Relaxed surfaces of CaBe2P2 (P-3m1)

Miller indices refer to the conventional cell with roughly a = 3.7 Å, c = 6.6 Å. A slab's termination, or an adsorbate's site, needn't be the most stable one. Unless it was free, the lattice is the bulk crystal's, which may come from another functional.

A (10-11) slab (6 Be, 3 Ca and 6 P atoms), relaxed in RPBE:
15
Lattice="3.7725 0 0 1.8863 7.432 0 0 0 22.5851" pbc="T T F"
Be 1.886 1.826 8.055
P 3.773 0.789 8.189
Ca 3.773 6.055 8.311
P 1.886 3.867 8.475
Be 3.773 2.866 9.263
Be 3.773 0.361 10.449
P 3.773 6.755 11.114
Ca 1.886 4.56 11.293
P 3.773 2.365 11.471
Be 1.886 1.326 12.136
Be 3.773 6.253 13.322
P 1.886 5.252 14.11
Ca 3.773 3.065 14.274
P 1.886 0.899 14.396
Be 1.886 7.293 14.53

A (10-11) slab with O added as an adsorbate (12 Be, 6 Ca, 1 O and 12 P atoms), relaxed in RPBE with the first 18 atoms held:
31
Lattice="7.545 0 0 1.8863 7.432 0 0 0 22.5851" pbc="T T F"
Be 1.886 1.826 6.805
Be 5.659 1.826 6.805
P 3.773 0.789 6.939
P 7.545 0.789 6.939
Ca 3.773 6.055 7.061
Ca 7.545 6.055 7.061
P 1.886 3.867 7.225
P 5.659 3.867 7.225
Be 3.773 2.866 8.013
Be 7.545 2.866 8.013
Be 3.773 0.361 9.199
Be 7.545 0.361 9.199
P 3.773 6.755 9.864
P 7.545 6.755 9.864
Ca 1.886 4.56 10.043
Ca 5.659 4.56 10.043
P 3.773 2.365 10.221
P 7.545 2.365 10.221
Be 1.918 1.328 10.863
Be 5.67 1.319 10.856
Be 3.694 6.322 12.057
Be 7.517 6.285 12.067
P 1.854 5.221 12.859
P 5.564 5.374 12.883
Ca 7.44 3.201 13.048
P 5.78 0.916 13.073
P 1.663 0.983 13.094
Ca 3.731 3.009 13.125
Be 1.846 7.212 13.37
Be 5.892 7.333 13.61
O 2.993 0.944 14.148

A (10-11) slab with O added as an adsorbate (12 Be, 6 Ca, 1 O and 12 P atoms), relaxed in RPBE with the first 18 atoms held:
31
Lattice="7.545 0 0 1.8863 7.432 0 0 0 22.5851" pbc="T T F"
Be 1.886 1.826 6.805
Be 5.659 1.826 6.805
P 3.773 0.789 6.939
P 7.545 0.789 6.939
Ca 3.773 6.055 7.061
Ca 7.545 6.055 7.061
P 1.886 3.867 7.225
P 5.659 3.867 7.225
Be 3.773 2.866 8.013
Be 7.545 2.866 8.013
Be 3.773 0.361 9.199
Be 7.545 0.361 9.199
P 3.773 6.755 9.864
P 7.545 6.755 9.864
Ca 1.886 4.56 10.043
Ca 5.659 4.56 10.043
P 3.773 2.365 10.221
P 7.545 2.365 10.221
Be 1.925 1.309 10.883
Be 5.679 1.339 10.891
Be 3.676 6.173 12.006
Be 7.672 6.336 12.06
O 4.748 5.004 12.207
P 1.859 5.275 12.894
Ca 3.874 3.081 13.023
P 2.053 0.794 13.115
Ca 7.745 2.979 13.065
P 5.813 0.979 13.181
P 6.122 5.298 13.237
Be 2.007 7.294 13.329
Be 5.896 7.349 13.449

A (10-11) slab with O added as an adsorbate (12 Be, 6 Ca, 1 O and 12 P atoms), relaxed in RPBE with the first 18 atoms held:
31
Lattice="7.545 0 0 1.8863 7.432 0 0 0 22.5851" pbc="T T F"
Be 1.886 1.826 6.805
Be 5.659 1.826 6.805
P 3.773 0.789 6.939
P 7.545 0.789 6.939
Ca 3.773 6.055 7.061
Ca 7.545 6.055 7.061
P 1.886 3.867 7.225
P 5.659 3.867 7.225
Be 3.773 2.866 8.013
Be 7.545 2.866 8.013
Be 3.773 0.361 9.199
Be 7.545 0.361 9.199
P 3.773 6.755 9.864
P 7.545 6.755 9.864
Ca 1.886 4.56 10.043
Ca 5.659 4.56 10.043
P 3.773 2.365 10.221
P 7.545 2.365 10.221
Be 5.66 1.348 10.878
Be 1.885 1.357 10.899
Be 3.7 6.307 12.068
Be 7.623 6.303 12.07
P 5.651 5.385 12.719
P 1.895 5.284 12.881
P 5.676 0.912 13.122
Ca 3.833 3.121 13.138
Ca 7.478 3.139 13.144
P 1.865 0.974 13.171
Be 3.759 0.016 13.269
Be 1.896 7.319 13.323
O 5.643 4.274 13.965

A (10-11) slab with O added as an adsorbate (12 Be, 6 Ca, 1 O and 12 P atoms), relaxed in RPBE with the first 18 atoms held:
31
Lattice="7.545 0 0 1.8863 7.432 0 0 0 22.5851" pbc="T T F"
Be 1.886 1.826 6.805
Be 5.659 1.826 6.805
P 3.773 0.789 6.939
P 7.545 0.789 6.939
Ca 3.773 6.055 7.061
Ca 7.545 6.055 7.061
P 1.886 3.867 7.225
P 5.659 3.867 7.225
Be 3.773 2.866 8.013
Be 7.545 2.866 8.013
Be 3.773 0.361 9.199
Be 7.545 0.361 9.199
P 3.773 6.755 9.864
P 7.545 6.755 9.864
Ca 1.886 4.56 10.043
Ca 5.659 4.56 10.043
P 3.773 2.365 10.221
P 7.545 2.365 10.221
Be 1.887 1.338 10.546
Be 5.657 1.297 10.925
Be 3.775 6.332 12.049
Be 7.547 6.307 12.072
P 1.904 5.334 12.761
P 5.646 5.285 12.812
P 5.651 0.937 13.15
Ca 3.728 3.14 13.188
Ca 7.586 3.138 13.182
Be 1.855 7.284 13.439
Be 5.679 7.266 13.445
P 1.883 0.603 13.937
O 1.885 2.263 14.101

A (10-11) slab with O added as an adsorbate (12 Be, 6 Ca, 1 O and 12 P atoms), relaxed in RPBE with the first 18 atoms held:
31
Lattice="7.545 0 0 1.8863 7.432 0 0 0 22.5851" pbc="T T F"
Be 1.886 1.826 6.805
Be 5.659 1.826 6.805
P 3.773 0.789 6.939
P 7.545 0.789 6.939
Ca 3.773 6.055 7.061
Ca 7.545 6.055 7.061
P 1.886 3.867 7.225
P 5.659 3.867 7.225
Be 3.773 2.866 8.013
Be 7.545 2.866 8.013
Be 3.773 0.361 9.199
Be 7.545 0.361 9.199
P 3.773 6.755 9.864
P 7.545 6.755 9.864
Ca 1.886 4.56 10.043
Ca 5.659 4.56 10.043
P 3.773 2.365 10.221
P 7.545 2.365 10.221
Be 1.894 1.321 10.904
Be 5.652 1.322 10.907
Be 3.755 6.269 12.039
Be 7.561 6.276 12.038
P 1.883 5.243 12.846
P 5.662 5.256 12.829
Ca 3.75 3.041 13.026
Ca 7.566 3.013 13.048
P 1.893 0.856 13.145
P 5.653 0.87 13.147
Be 1.883 7.279 13.326
Be 5.665 7.317 13.728
O 5.661 5.909 14.387

A (10-11) slab (12 Be, 6 Ca and 12 P atoms), relaxed in RPBE with the first 18 atoms held:
30
Lattice="7.545 0 0 1.8863 7.432 0 0 0 22.5851" pbc="T T F"
Be 1.886 1.826 6.805
Be 5.659 1.826 6.805
P 3.773 0.789 6.939
P 7.545 0.789 6.939
Ca 3.773 6.055 7.061
Ca 7.545 6.055 7.061
P 1.886 3.867 7.225
P 5.659 3.867 7.225
Be 3.773 2.866 8.013
Be 7.545 2.866 8.013
Be 3.773 0.361 9.199
Be 7.545 0.361 9.199
P 3.773 6.755 9.864
P 7.545 6.755 9.864
Ca 1.886 4.56 10.043
Ca 5.659 4.56 10.043
P 3.773 2.365 10.221
P 7.545 2.365 10.221
Be 1.885 1.329 10.885
Be 5.659 1.328 10.885
Be 3.769 6.254 12.073
Be 7.545 6.254 12.073
P 1.884 5.255 12.864
P 5.654 5.256 12.862
Ca 3.77 3.067 13.027
Ca 7.541 3.069 13.03
P 1.883 0.907 13.149
P 5.657 0.897 13.147
Be 1.887 7.296 13.287
Be 5.653 7.297 13.279

A (10-11) slab with S added as an adsorbate (12 Be, 6 Ca, 12 P and 1 S atoms), relaxed in RPBE with the first 18 atoms held:
31
Lattice="7.545 0 0 1.8863 7.432 0 0 0 22.5851" pbc="T T F"
Be 1.886 1.826 6.805
Be 5.659 1.826 6.805
P 3.773 0.789 6.939
P 7.545 0.789 6.939
Ca 3.773 6.055 7.061
Ca 7.545 6.055 7.061
P 1.886 3.867 7.225
P 5.659 3.867 7.225
Be 3.773 2.866 8.013
Be 7.545 2.866 8.013
Be 3.773 0.361 9.199
Be 7.545 0.361 9.199
P 3.773 6.755 9.864
P 7.545 6.755 9.864
Ca 1.886 4.56 10.043
Ca 5.659 4.56 10.043
P 3.773 2.365 10.221
P 7.545 2.365 10.221
Be 1.884 1.359 10.894
Be 5.661 1.353 10.881
Be 3.69 6.357 12.065
Be 7.63 6.361 12.059
P 5.654 5.388 12.718
P 1.89 5.315 12.857
P 5.676 0.946 13.124
Be 3.77 0.027 13.222
P 1.869 0.976 13.161
Ca 3.798 3.139 13.172
Ca 7.518 3.144 13.168
Be 1.888 7.337 13.337
S 5.655 4.58 14.703

A (10-11) slab with S added as an adsorbate (12 Be, 6 Ca, 12 P and 1 S atoms), relaxed in RPBE with the first 18 atoms held:
31
Lattice="7.545 0 0 1.8863 7.432 0 0 0 22.5851" pbc="T T F"
Be 1.886 1.826 6.805
Be 5.659 1.826 6.805
P 3.773 0.789 6.939
P 7.545 0.789 6.939
Ca 3.773 6.055 7.061
Ca 7.545 6.055 7.061
P 1.886 3.867 7.225
P 5.659 3.867 7.225
Be 3.773 2.866 8.013
Be 7.545 2.866 8.013
Be 3.773 0.361 9.199
Be 7.545 0.361 9.199
P 3.773 6.755 9.864
P 7.545 6.755 9.864
Ca 1.886 4.56 10.043
Ca 5.659 4.56 10.043
P 3.773 2.365 10.221
P 7.545 2.365 10.221
Be 1.88 1.336 10.917
Be 5.665 1.336 10.917
Be 3.823 6.366 12.043
Be 7.492 6.364 12.047
P 1.887 5.321 12.654
P 5.655 5.31 12.849
Ca 3.769 3.107 13.126
Ca 7.543 3.127 13.103
P 1.869 0.915 13.188
P 5.669 0.914 13.189
Be 5.654 7.343 13.368
Be 1.883 7.269 13.673
S 1.885 5.435 14.792

A (10-11) slab with S added as an adsorbate (12 Be, 6 Ca, 12 P and 1 S atoms), relaxed in RPBE with the first 18 atoms held:
31
Lattice="7.545 0 0 1.8863 7.432 0 0 0 22.5851" pbc="T T F"
Be 1.886 1.826 6.805
Be 5.659 1.826 6.805
P 3.773 0.789 6.939
P 7.545 0.789 6.939
Ca 3.773 6.055 7.061
Ca 7.545 6.055 7.061
P 1.886 3.867 7.225
P 5.659 3.867 7.225
Be 3.773 2.866 8.013
Be 7.545 2.866 8.013
Be 3.773 0.361 9.199
Be 7.545 0.361 9.199
P 3.773 6.755 9.864
P 7.545 6.755 9.864
Ca 1.886 4.56 10.043
Ca 5.659 4.56 10.043
P 3.773 2.365 10.221
P 7.545 2.365 10.221
Be 1.846 1.376 10.732
Be 5.661 1.303 10.875
Be 3.791 6.157 12.108
Be 7.613 6.211 12.062
P 1.928 5.215 12.882
P 5.733 5.163 12.857
P 2.075 0.788 12.98
P 5.702 0.856 13.07
Ca 7.623 2.98 13.149
Ca 3.848 3.05 13.073
Be 5.812 7.192 13.244
Be 1.851 7.223 13.62
S 1.111 0.908 14.927

A (10-11) slab with S added as an adsorbate (12 Be, 6 Ca, 12 P and 1 S atoms), relaxed in RPBE with the first 18 atoms held:
31
Lattice="7.545 0 0 1.8863 7.432 0 0 0 22.5851" pbc="T T F"
Be 1.886 1.826 6.805
Be 5.659 1.826 6.805
P 3.773 0.789 6.939
P 7.545 0.789 6.939
Ca 3.773 6.055 7.061
Ca 7.545 6.055 7.061
P 1.886 3.867 7.225
P 5.659 3.867 7.225
Be 3.773 2.866 8.013
Be 7.545 2.866 8.013
Be 3.773 0.361 9.199
Be 7.545 0.361 9.199
P 3.773 6.755 9.864
P 7.545 6.755 9.864
Ca 1.886 4.56 10.043
Ca 5.659 4.56 10.043
P 3.773 2.365 10.221
P 7.545 2.365 10.221
Be 1.886 1.423 10.764
Be 5.658 1.313 10.887
Be 7.548 6.167 12.03
Be 3.773 5.967 12.12
P 1.859 5.125 12.828
P 1.888 0.703 12.891
P 5.681 5.096 12.865
P 5.653 0.787 13.105
Ca 3.749 2.962 13.156
Ca 7.57 2.951 13.166
Be 1.844 7.149 13.151
Be 5.697 7.132 13.172
S 1.903 1.701 14.823
